Relaxed surfaces of K3VO4 (Pnma)

Miller indices refer to the conventional cell with roughly a = 11.4 Å, b = 8.3 Å, c = 6.2 Å. A slab's termination, or an adsorbate's site, needn't be the most stable one. Unless it was free, the lattice is the bulk crystal's, which may come from another functional.

A (011) slab (36 K, 48 O and 12 V atoms), relaxed in r2SCAN+U:
96
Lattice="10.3074 0 0 0 11.404 0 0 0 29.2985" pbc="T T F"
K 4.829 2.236 8.148
K 9.982 3.466 8.148
K 8.411 6.573 8.256
K 3.257 10.533 8.256
O 0.452 0.918 8.361
O 5.606 4.784 8.361
O 0.805 5.74 8.584
O 5.959 11.366 8.584
O 1.773 8.442 8.678
O 6.927 8.664 8.678
K 4.513 7.187 9.003
K 9.666 9.919 9.003
V 1.167 7.098 9.556
V 6.321 10.008 9.556
O 2.871 1.342 9.728
O 8.024 4.36 9.728
V 1.157 1.188 9.883
V 6.311 4.514 9.883
O 10.01 7.569 10.339
O 4.856 9.537 10.339
O 0.514 2.637 10.543
O 5.668 3.065 10.543
K 8.006 1.634 10.568
K 2.852 4.068 10.568
O 2.328 6.685 10.757
O 7.482 10.421 10.757
O 5.888 5.811 10.918
O 0.735 11.295 10.918
K 7.645 7.671 11.373
K 2.492 9.435 11.373
K 4.819 0.79 11.516
K 9.973 4.912 11.516
K 4.126 6.452 12.736
K 9.279 10.655 12.736
O 7.058 1.243 13.107
O 1.904 4.459 13.107
K 1.212 1.602 13.201
K 6.365 4.1 13.201
K 0.762 7.296 13.635
K 5.915 9.811 13.635
O 8.569 5.726 13.671
O 3.415 11.38 13.671
O 8.361 8.51 13.861
O 3.208 8.596 13.861
O 6.162 6.931 14.497
O 1.008 10.175 14.497
V 7.867 7.022 14.568
V 2.713 10.084 14.568
V 7.594 1.32 14.73
V 2.441 4.382 14.73
O 9.299 1.229 14.801
O 4.146 4.473 14.801
O 7.1 2.808 15.438
O 1.946 2.894 15.438
O 6.892 0.024 15.627
O 1.738 5.678 15.627
K 4.392 1.594 15.664
K 9.546 4.109 15.664
K 3.942 7.304 16.098
K 9.096 9.802 16.098
O 8.403 6.945 16.191
O 3.249 10.161 16.191
K 1.028 0.75 16.562
K 6.182 4.953 16.562
K 0.335 6.492 17.782
K 5.488 10.614 17.782
K 7.816 1.969 17.925
K 2.662 3.733 17.925
O 9.573 0.109 18.38
O 4.419 5.593 18.38
O 2.825 0.983 18.542
O 7.979 4.719 18.542
K 7.455 7.336 18.73
K 2.301 9.77 18.73
O 4.639 8.339 18.755
O 9.793 8.767 18.755
O 5.451 1.867 18.959
O 0.297 3.835 18.959
V 3.996 6.89 19.416
V 9.15 10.216 19.416
O 2.283 7.044 19.571
O 7.437 10.062 19.571
V 3.986 1.396 19.742
V 9.14 4.306 19.742
K 0.641 1.485 20.296
K 5.795 4.217 20.296
O 3.381 2.74 20.621
O 8.535 2.962 20.621
O 4.349 0.038 20.715
O 9.503 5.664 20.715
O 4.702 6.62 20.937
O 9.856 10.486 20.937
K 7.05 0.871 21.042
K 1.896 4.831 21.042
K 0.325 7.938 21.15
K 5.479 9.168 21.15

A (010) slab (24 K, 32 O and 8 V atoms), relaxed in r2SCAN+U:
64
Lattice="6.1635 0 0 0 11.404 0 0 0 31.9228" pbc="T T F"
K 1.987 1.646 7.992
K 1.094 7.348 7.992
O 2.175 4.749 8.336
O 0.907 10.451 8.336
O 0.449 2.929 9.663
V 1.26 4.45 9.736
O 2.633 8.631 9.663
V 1.821 10.152 9.736
O 2.905 0.081 9.934
K 5.379 0.634 9.935
O 0.177 5.783 9.934
K 3.866 6.336 9.935
O 2.309 4.404 11.101
O 0.773 10.106 11.101
K 1.874 1.732 11.771
K 1.208 7.434 11.771
K 4.928 3.94 11.88
K 4.317 9.642 11.88
O 5.496 1.282 12.578
O 3.749 6.985 12.578
K 2.191 4.922 13.835
K 0.891 10.624 13.835
V 4.432 1.254 13.924
O 3.439 2.656 13.881
O 5.812 5.557 13.855
V 4.813 6.957 13.924
O 5.806 8.358 13.881
O 3.433 11.259 13.855
O 5.328 1.245 15.378
O 3.918 6.947 15.378
K 4.864 4.023 15.888
K 4.382 9.725 15.888
K 1.782 1.679 16.035
K 1.3 7.382 16.035
O 2.246 4.457 16.545
O 0.836 10.159 16.545
O 0.358 3.046 18.041
V 1.35 4.448 17.999
O 2.724 8.748 18.041
V 1.732 10.15 17.999
O 2.73 0.145 18.068
K 5.272 0.78 18.088
O 0.351 5.847 18.068
K 3.973 6.482 18.088
O 2.415 4.42 19.345
O 0.667 10.122 19.345
K 1.846 1.762 20.043
K 1.236 7.464 20.043
K 4.955 3.97 20.151
K 4.29 9.672 20.151
O 5.39 1.298 20.822
O 3.855 7 20.822
K 2.297 5.068 21.988
O 5.986 5.621 21.989
K 0.784 10.77 21.988
O 3.259 11.323 21.989
V 4.342 1.252 22.187
V 4.903 6.954 22.187
O 3.531 2.773 22.26
O 5.714 8.475 22.26
O 5.257 0.953 23.587
O 3.989 6.655 23.587
K 5.069 4.056 23.931
K 4.176 9.758 23.931

A (210) slab (36 K, 48 O and 12 V atoms), relaxed in r2SCAN+U with the first 32 atoms held:
96
Lattice="6.1635 0 0 0 20.0765 0 0 0 28.5365" pbc="T T F"
K 3.948 8.768 12.473
K 5.298 18.806 12.473
K 1.811 0.901 12.822
K 1.27 10.939 12.822
O 0.316 8.415 12.984
O 2.766 18.454 12.984
O 3.422 3.214 13.247
O 5.823 13.253 13.247
K 4.893 5.606 13.277
O 2.307 6.469 13.334
K 4.352 15.644 13.277
O 0.775 16.508 13.334
O 5.389 1.261 13.609
O 3.856 11.299 13.609
V 1.326 7.623 14.132
V 1.756 17.661 14.132
V 4.408 2.415 14.405
V 4.837 12.454 14.405
O 2.307 8.778 14.927
O 0.775 18.816 14.927
O 5.389 3.569 15.202
O 3.856 13.607 15.202
K 1.811 4.432 15.259
O 0.34 6.824 15.289
K 1.27 14.471 15.259
O 2.742 16.862 15.289
O 3.398 1.623 15.553
O 5.848 11.661 15.553
K 4.893 9.137 15.714
K 4.352 19.176 15.714
K 0.866 1.27 16.064
K 2.216 11.309 16.064
K 4.057 2.024 7.726
K 5.188 12.062 7.726
O 0.409 1.563 8.174
O 2.673 11.601 8.174
K 1.196 4.144 8.488
K 1.886 14.182 8.488
O 5.743 6.375 8.556
K 4.322 8.672 8.637
O 3.503 16.413 8.556
K 4.923 18.711 8.637
O 2.716 0.016 8.894
O 3.845 4.289 8.932
O 0.365 10.054 8.894
O 5.4 14.327 8.932
V 1.357 0.905 9.455
V 1.725 10.943 9.455
V 4.741 5.566 9.667
V 4.504 15.604 9.667
O 1.933 2.204 10.4
O 3.689 6.712 10.398
O 1.149 12.242 10.4
O 5.556 16.75 10.398
K 1.155 7.713 10.46
O 2.716 9.952 10.459
K 1.927 17.752 10.46
O 0.366 19.99 10.459
O 5.767 4.868 10.869
O 3.478 14.906 10.869
K 4.799 2.324 11.005
K 4.446 12.362 11.005
K 2.142 4.596 11.495
K 0.94 14.634 11.495
K 5.224 5.442 17.041
K 4.021 15.48 17.041
K 1.718 7.715 17.531
K 1.364 17.753 17.531
O 2.685 5.171 17.667
O 0.397 15.209 17.667
O 5.798 0.087 18.077
K 4.237 2.325 18.076
O 0.607 3.326 18.138
O 5.015 7.834 18.137
O 3.447 10.125 18.077
K 5.008 12.363 18.076
O 2.474 13.364 18.138
O 4.23 17.873 18.137
V 1.659 4.473 18.87
V 1.423 14.511 18.87
V 4.438 9.133 19.081
V 4.807 19.172 19.081
O 0.763 5.749 19.604
O 5.798 10.023 19.643
O 2.319 15.787 19.604
O 3.447 20.061 19.643
K 1.241 1.366 19.899
K 1.841 11.404 19.899
O 2.661 3.664 19.98
K 4.277 5.895 20.048
O 0.421 13.702 19.98
K 4.968 15.933 20.048
O 3.491 8.475 20.362
O 5.755 18.513 20.362
K 0.975 8.014 20.811
K 2.106 18.052 20.811

A (310) slab (36 K, 48 O and 12 V atoms), relaxed in r2SCAN+U with the first 36 atoms held:
96
Lattice="6.1635 0 0 0 27.2825 0 0 0 27.3526" pbc="T T F"
O 2.766 5.686 11.827
O 5.389 8.634 11.947
O 2.307 16.265 11.952
O 5.848 19.214 12.073
O 0.775 3.829 12.507
V 4.408 9.908 12.532
K 4.352 2.968 12.599
O 0.34 14.403 12.645
K 2.216 18.954 12.636
K 4.893 16.755 12.666
O 5.823 0.607 12.981
K 1.811 12.042 13.027
K 3.948 23.339 12.989
K 1.27 25.538 12.96
V 1.756 5.102 13.094
O 5.389 11.181 13.119
O 0.316 23.079 13.553
O 0.775 6.377 13.679
O 3.856 26.027 13.673
O 3.398 9.325 13.799
O 2.307 21.223 14.233
V 4.837 0.019 14.259
K 4.893 20.362 14.326
O 2.742 4.514 14.372
K 4.352 6.867 14.393
K 0.866 9.065 14.363
K 5.298 13.45 14.716
K 1.811 15.649 14.687
O 3.422 18.001 14.708
O 3.856 1.293 14.846
K 1.27 2.153 14.754
V 1.326 22.496 14.821
O 2.766 13.191 15.28
O 5.389 16.139 15.4
O 2.307 23.771 15.406
O 5.848 26.719 15.526
O 3.46 2.986 7.899
K 5.347 25.946 7.851
K 1.981 0.771 8.071
O 2.854 25.514 8.381
O 5.526 1.157 8.607
V 4.517 2.469 9.105
O 0.563 23.926 9.064
K 4.432 22.648 9.221
O 5.798 20.34 9.55
K 1.905 4.283 9.617
K 3.917 15.936 9.647
V 1.792 24.973 9.628
K 1.174 18.117 9.748
O 5.459 3.754 9.766
O 0.267 15.644 10.132
O 3.81 18.451 10.294
O 1.019 26.347 10.299
O 3.464 1.873 10.368
O 2.372 13.814 10.756
V 4.804 19.763 10.801
O 2.726 24.211 10.86
K 4.393 26.681 10.925
K 0.905 1.59 11.001
K 4.785 12.753 10.974
K 5.267 5.983 11.232
K 1.24 21.942 11.226
O 3.381 10.5 11.314
V 1.313 15.006 11.353
O 3.83 21.057 11.372
K 1.858 8.295 11.469
K 4.94 24.109 15.884
O 0.748 11.347 15.981
V 4.395 17.398 15.999
O 0.299 21.904 16.038
K 4.322 10.462 16.126
K 2.185 26.421 16.121
K 3.987 3.532 16.352
K 1.312 5.723 16.428
K 1.703 19.651 16.379
O 5.807 8.193 16.493
V 1.722 12.641 16.551
O 5.453 18.591 16.597
O 0.383 3.249 16.985
O 4.1 6.057 17.054
O 0.729 13.953 17.059
O 3.349 16.76 17.22
O 2.377 1.368 17.587
K 4.256 14.287 17.605
K 4.987 0.839 17.735
V 4.873 7.431 17.724
K 0.835 16.469 17.705
O 2.717 12.064 17.803
K 1.351 9.756 18.131
V 1.435 2.653 18.247
O 3.645 8.478 18.289
O 2.444 3.964 18.745
O 5.936 6.89 18.972
K 5.062 4.351 19.281
O 0.379 2.136 19.454
K 2.265 6.458 19.502
